Relaxed surfaces of Y2Ru2Ga (Immm)

Miller indices refer to the conventional cell with roughly a = 4.1 Å, b = 5.8 Å, c = 8.5 Å. A slab's termination, or an adsorbate's site, needn't be the most stable one. Unless it was free, the lattice is the bulk crystal's, which may come from another functional.

A (001) slab (2 Ga, 4 Ru and 4 Y atoms), relaxed in r2SCAN:
10
Lattice="4.1538 0 0 0 5.6926 0 0 0 23.0277" pbc="T T F"
Y 0 0 7.88
Ga 0 2.846 9.224
Ru 2.077 1.344 9.367
Ru 2.077 4.349 9.367
Y 0 0 11.157
Y 2.077 2.846 11.871
Ru 0 1.503 13.661
Ru 0 4.19 13.661
Ga 2.077 0 13.803
Y 2.077 2.846 15.148

A (001) slab with H added as an adsorbate (4 Ga, 1 H, 8 Ru and 8 Y atoms), relaxed in r2SCAN with the first 12 atoms held:
21
Lattice="4.1538 5.6926 0 -4.1538 5.6926 0 0 0 23.0277" pbc="T T F"
Y 0 0 6.63
Y 0 5.693 6.63
Ga 0 2.846 7.974
Ga 0 8.539 7.974
Ru -2.077 4.349 8.117
Ru 2.077 4.349 8.117
Ru -2.077 7.036 8.117
Ru 2.077 7.036 8.117
Y 0 0 9.907
Y 0 5.693 9.907
Y -2.077 2.846 10.621
Y 2.077 2.846 10.621
Ru 0 1.427 12.282
Ru 0 4.266 12.282
Ga -2.077 5.693 12.527
Ga 2.077 5.693 12.527
Ru 0 7.304 12.45
Ru 0 9.774 12.45
Y -1.729 2.846 13.965
Y 1.729 2.846 13.965
H 0 2.846 15.383

A (001) slab with H added as an adsorbate (4 Ga, 1 H, 8 Ru and 8 Y atoms), relaxed in r2SCAN with the first 12 atoms held:
21
Lattice="4.1538 5.6926 0 -4.1538 5.6926 0 0 0 23.0277" pbc="T T F"
Y 0 0 6.63
Y 0 5.693 6.63
Ga 0 2.846 7.974
Ga 0 8.539 7.974
Ru -2.077 4.349 8.117
Ru 2.077 4.349 8.117
Ru -2.077 7.036 8.117
Ru 2.077 7.036 8.117
Y 0 0 9.907
Y 0 5.693 9.907
Y -2.077 2.846 10.621
Y 2.077 2.846 10.621
Ru 0 1.561 12.385
Ru 0 9.824 12.385
Ru 0 4.243 12.474
Ga -2.151 5.693 12.466
Ga 2.151 5.693 12.466
Ru 0 7.142 12.474
H 0 5.693 13.53
Y -2.077 2.846 13.909
Y 2.077 2.846 13.909

A (001) slab (4 Ga, 8 Ru and 8 Y atoms), relaxed in r2SCAN with the first 12 atoms held:
20
Lattice="4.1538 5.6926 0 -4.1538 5.6926 0 0 0 23.0277" pbc="T T F"
Y 0 0 6.63
Y 0 5.693 6.63
Ga 0 2.846 7.974
Ga 0 8.539 7.974
Ru -2.077 4.349 8.117
Ru 2.077 4.349 8.117
Ru -2.077 7.036 8.117
Ru 2.077 7.036 8.117
Y 0 0 9.907
Y 0 5.693 9.907
Y -2.077 2.846 10.621
Y 2.077 2.846 10.621
Ru 0 1.53 12.41
Ru 0 4.163 12.41
Ru 0 7.215 12.409
Ru 0 9.863 12.409
Ga -2.077 5.693 12.55
Ga 2.077 5.693 12.55
Y -2.065 8.539 13.918
Y 2.065 8.539 13.918

A (001) slab (4 Ga, 8 Ru and 8 Y atoms), relaxed in r2SCAN:
20
Lattice="4.1538 0 0 0 5.6926 0 0 0 31.4783" pbc="T T F"
Y 0 0 7.878
Ga 0 2.846 9.219
Ru 2.077 1.359 9.354
Ru 2.077 4.333 9.354
Y 0 0 11.147
Y 2.077 2.846 11.87
Ga 2.077 0 13.628
Ru 0 1.588 13.621
Ru 0 4.105 13.621
Y 2.077 2.846 15.379
Y 0 0 16.099
Ru 2.077 1.259 17.858
Ga 0 2.846 17.85
Ru 2.077 4.434 17.858
Y 0 0 19.608
Y 2.077 2.846 20.331
Ru 0 1.487 22.124
Ru 0 4.205 22.124
Ga 2.077 0 22.259
Y 2.077 2.846 23.6

A (112) slab (6 Ga, 12 Ru and 12 Y atoms), relaxed in r2SCAN:
30
Lattice="5.5016 0 0 -1.377 6.9111 0 0 0 29.6043" pbc="T T F"
Ru -0.569 5.779 7.914
Y 3.438 3.272 8.008
Ga 0.863 1.376 8.326
Y 2.241 6.485 8.488
Ru 0.792 3.884 8.864
Ru 2.566 1.729 10.228
Y -0.453 6.01 10.615
Ga 2.379 4.248 10.844
Y -0.288 2.469 11.062
Ru 2.34 6.771 11.472
Ru 3.927 4.459 12.927
Y 2.493 1.887 13.255
Ga 5.303 0.099 13.504
Y 1.229 5.228 13.718
Ru -0.235 2.643 14.062
Ru 1.395 0.389 15.542
Y 4.055 4.715 15.886
Ga 1.358 2.933 16.1
Y 4.168 1.145 16.349
Ru 1.357 5.484 16.677
Ru 2.944 3.171 18.132
Y 1.447 0.562 18.542
Ga 2.904 5.695 18.76
Y 0.235 3.933 18.989
Ru 4.095 1.303 19.376
Ru -1.009 6.059 20.74
Y 3.043 3.458 21.116
Ga 0.297 1.656 21.278
Y 1.845 6.671 21.596
Ru 0.351 4.163 21.69

A (011) slab (6 Ga, 12 Ru and 12 Y atoms), relaxed in r2SCAN:
30
Lattice="4.1538 0 0 0 10.1891 0 0 0 29.4639" pbc="T T F"
Ga 0 1.632 7.822
Ru 2.077 1.031 8.948
Y 2.077 3.984 8.874
Y 0 8.917 9.027
Ru 0 5.911 9.268
Y 0 1.756 10.946
Ru 2.077 9.761 10.91
Y 2.077 6.776 10.952
Ru 0 4.534 11.238
Ga 0 8.876 12.283
Ga 2.077 3.785 12.432
Ru 2.077 8.046 13.629
Y 2.077 0.749 13.716
Ru 0 2.941 13.735
Y 0 5.908 13.808
Ru 0 1.535 15.729
Y 2.077 3.728 15.747
Y 0 8.757 15.656
Ru 2.077 6.619 15.835
Ga 2.077 0.691 17.031
Ga 0 5.789 17.181
Ru 0 10.131 18.226
Y 0 2.72 18.518
Y 2.077 7.889 18.512
Ru 2.077 4.904 18.553
Ru 0 8.754 20.196
Y 0 5.748 20.437
Ru 2.077 3.445 20.516
Y 2.077 0.492 20.59
Ga 0 2.844 21.642

A (013) slab (6 Ga, 12 Ru and 12 Y atoms), relaxed in r2SCAN:
30
Lattice="4.1538 0 0 2.0769 9.5271 0 0 0 29.3278" pbc="T T F"
Ru 2.077 5.672 7.984
Y 4.154 1.281 8.058
Ga 4.154 4.371 8.357
Y 4.154 7.542 8.631
Ru 2.077 2.963 9.05
Ru 2.077 0.687 10.012
Y 2.077 5.562 10.631
Ga 2.077 8.832 10.755
Y 4.154 2.665 11.195
Ru 4.154 7.487 11.585
Ru 4.154 5.177 12.745
Y 2.077 0.414 13.061
Ga 2.077 3.734 13.42
Y 2.077 7.077 13.717
Ru 4.154 2.307 14.088
Ru 4.154 0.087 15.24
Y 4.154 4.843 15.611
Ga 4.154 8.186 15.907
Y 2.077 1.979 16.266
Ru 2.077 6.744 16.583
Ru 2.077 4.433 17.743
Y 2.077 9.256 18.133
Ga 4.154 3.088 18.573
Y 4.154 6.358 18.696
Ru 2.077 1.707 19.316
Ru 4.154 8.958 20.278
Y 2.077 4.378 20.697
Ga 2.077 7.55 20.971
Y 4.154 1.113 21.27
Ru 4.154 6.248 21.344
